Relaxed crystal structures

SrLaVO4 (C2), relaxed in r2SCAN+U:
{"group": "C2", "cell": {"a": 5.479, "b": 12.551, "c": 5.526, "beta": 90.87}, "sites": [["Sr", "4c", 0.2479, 0, 0.2431], ["La", "4c", 0.2463, 0.7856, 0.7384], ["V", "4c", 0.2498, 0.64, 0.2509], ["O", "2a", 0, 0.1569, 0], ["O", "2a", 0, 0.6518, 0], ["O", "2b", 0, 0.1395, 0.5], ["O", "2b", 0, 0.6373, 0.5], ["O", "4c", 0.2439, 0.8074, 0.2828], ["O", "4c", 0.2474, 0.9706, 0.7699]]}

VSb2O5 (C2/c), relaxed in r2SCAN+U:
{"group": "C2/c", "cell": {"a": 18.069, "b": 4.885, "c": 5.511, "beta": 95.35}, "sites": [["Sb", "8f", 0.161, 0.2818, 0.6516], ["V", "4e", 0, 0.3703, 0.25], ["O", "4e", 0, 0.0435, 0.25], ["O", "8f", 0.0708, 0.5006, 0.5239], ["O", "8f", 0.2055, 0.59, 0.8529]]}

Rb4VO3Br2 (Cmcm), relaxed in r2SCAN+U:
{"group": "Cmcm", "cell": {"a": 16.909, "b": 12.949, "c": 5.453}, "sites": [["Rb", "8g", 0.0999, 0.7943, 0.25], ["Rb", "8g", 0.2029, 0.0866, 0.25], ["V", "4c", 0, 0.0476, 0.25], ["O", "4c", 0, 0.1777, 0.25], ["O", "8e", 0.0738, 0, 0], ["Br", "8g", 0.3056, 0.8499, 0.25]]}

(H3O)VBr3 (P63), relaxed in r2SCAN+U:
{"group": "P6_3", "cell": {"a": 7.389, "c": 6.473}, "sites": [["V", "2a", 0, 0, 0], ["Br", "6c", 0.314, 0.2428, 0.2502], ["O", "2b", "1/3", "2/3", 0.3291], ["H", "6c", 0.323, 0.5304, 0.2867]]}

BaVO3 (P63/mmc), relaxed in r2SCAN+U:
{"group": "P6_3/mmc", "cell": {"a": 5.812, "c": 4.702}, "sites": [["Ba", "2d", "1/3", "2/3", 0.75], ["V", "2a", 0, 0, 0], ["O", "6h", 0.1525, 0.305, 0.25]]}

Cs2VO3 (Cmcm), relaxed in r2SCAN+U:
{"group": "Cmcm", "cell": {"a": 10.988, "b": 7.679, "c": 5.51}, "sites": [["Cs", "8g", 0.164, 0.6577, 0.25], ["V", "4c", 0, 0.0811, 0.25], ["O", "4c", 0, 0.3042, 0.25], ["O", "8e", 0.1114, 0, 0]]}

Tl2VO3 (P21/m), relaxed in r2SCAN+U:
{"group": "P2_1/m", "cell": {"a": 9.415, "b": 3.695, "c": 6.715, "beta": 112.68}, "sites": [["Tl", "2e", 0.1729, 0.75, 0.6518], ["Tl", "2e", 0.4516, 0.75, 0.2143], ["V", "2e", 0.1403, 0.25, 0.0782], ["O", "2e", 0.9176, 0.25, 0.016], ["O", "2e", 0.285, 0.25, 0.9424], ["O", "2e", 0.2456, 0.25, 0.3393]]}

CsRbVO3 (Amm2), relaxed in r2SCAN+U:
{"group": "Amm2", "cell": {"a": 5.468, "b": 10.734, "c": 7.465}, "sites": [["Cs", "4d", 0, 0.1656, 0.655], ["Rb", "4e", 0.5, 0.1629, 0.3436], ["V", "2a", 0, 0, 0.0867], ["V", "2b", 0.5, 0, 0.9186], ["O", "2a", 0, 0, 0.3156], ["O", "2b", 0.5, 0, 0.6885], ["O", "8f", 0.2522, 0.1142, 0.0042]]}

Rb2VO3 (Cmcm), relaxed in r2SCAN+U:
{"group": "Cmcm", "cell": {"a": 12.41, "b": 6.622, "c": 5.886}, "sites": [["Rb", "8g", 0.1523, 0.2752, 0.25], ["V", "4c", 0, 0.8249, 0.25], ["O", "4a", 0, 0, 0], ["O", "8g", 0.121, 0.6971, 0.25]]}

Rb2TiO3 (Cmcm), no spin, relaxed in r2SCAN+U:
{"group": "Cmcm", "cell": {"a": 12.146, "b": 6.904, "c": 6.011}, "sites": [["Rb", "8g", 0.1546, 0.298, 0.25], ["Ti", "4c", 0, 0.8361, 0.25], ["O", "4a", 0, 0, 0], ["O", "8g", 0.1217, 0.6951, 0.25]]}

Rb2VO3 (P21/m), relaxed in r2SCAN+U:
{"group": "P2_1/m", "cell": {"a": 8.826, "b": 4.09, "c": 6.507, "beta": 115.12}, "sites": [["Rb", "2e", 0.1618, 0.75, 0.5262], ["Rb", "2e", 0.4569, 0.75, 0.216], ["V", "2e", 0.1395, 0.25, 0.0501], ["O", "2e", 0.9029, 0.25, -0.0399], ["O", "2e", 0.2258, 0.25, 0.8548], ["O", "2e", 0.2822, 0.25, 0.3385]]}
